Relaxed crystal structures

LiTaWO6 (Ima2), relaxed in r2SCAN:
{"group": "Ima2", "cell": {"a": 7.222, "b": 10.321, "c": 7.549}, "sites": [["Li", "4b", 0.25, 0.1607, 0.185], ["Ta", "4a", 0, 0, -0.065], ["W", "4b", 0.25, 0.7493, 0.1684], ["O", "4b", 0.25, 0.0665, -0.0266], ["O", "4b", 0.25, 0.6882, -0.0489], ["O", "8c", 0.058, 0.8671, 0.1411], ["O", "8c", 0.0706, 0.8731, 0.7694]]}

Li2Th3Sb2O4 (I4/mmm), relaxed in r2SCAN:
{"group": "I4/mmm", "cell": {"a": 4.049, "c": 24.882}, "sites": [["Li", "4d", 0, 0.5, 0.25], ["Th", "2a", 0, 0, 0], ["Th", "4e", 0, 0, 0.3914], ["Sb", "4e", 0, 0, 0.1751], ["O", "8g", 0, 0.5, 0.0551]]}

Li2Th5Sb4O6 (P4mm), relaxed in r2SCAN:
{"group": "P4mm", "cell": {"a": 4.069, "c": 20.938}, "sites": [["Th", "1a", 0, 0, 0], ["O", "2c", 0.5, 0, 0.0651], ["Th", "1b", 0.5, 0.5, 0.1285], ["Sb", "1a", 0, 0, 0.207], ["Li", "2c", 0.5, 0, 0.296], ["Sb", "1b", 0.5, 0.5, 0.3847], ["Th", "1a", 0, 0, 0.4634], ["O", "2c", 0.5, 0, 0.5261], ["Th", "1b", 0.5, 0.5, 0.5888], ["Sb", "1a", 0, 0, 0.6643], ["Sb", "1a", 0, 0, 0.7957], ["Th", "1b", 0.5, 0.5, 0.8709], ["O", "2c", 0.5, 0, 0.9345]]}

ThSbO (C2/m), relaxed in r2SCAN:
{"group": "C2/m", "cell": {"a": 5.765, "b": 5.926, "c": 7.797, "beta": 98.62}, "sites": [["Th", "4i", 0.7241, 0, 0.3319], ["Sb", "4i", 0.183, 0, 0.1336], ["O", "4h", 0, 0.254, 0.5]]}

Li2Th3Sb2O4 (R-3m), relaxed in r2SCAN:
{"group": "R-3m", "cell": {"a": 4.166, "c": 42.583}, "sites": [["Th", "3a", 0, 0, 0], ["Th", "6c", 0, 0, 0.406], ["O", "6c", 0, 0, 0.3511], ["O", "6c", 0, 0, 0.0548], ["Sb", "6c", 0, 0, 0.7865], ["Li", "6c", 0, 0, 0.1463]]}

Li2Th3Sb2O4 (I4/mmm), relaxed in PBEsol:
{"group": "I4/mmm", "cell": {"a": 4.013, "c": 24.565}, "sites": [["Li", "4d", 0, 0.5, 0.25], ["Th", "2a", 0, 0, 0], ["Th", "4e", 0, 0, 0.3909], ["Sb", "4e", 0, 0, 0.1749], ["O", "8g", 0, 0.5, 0.0553]]}
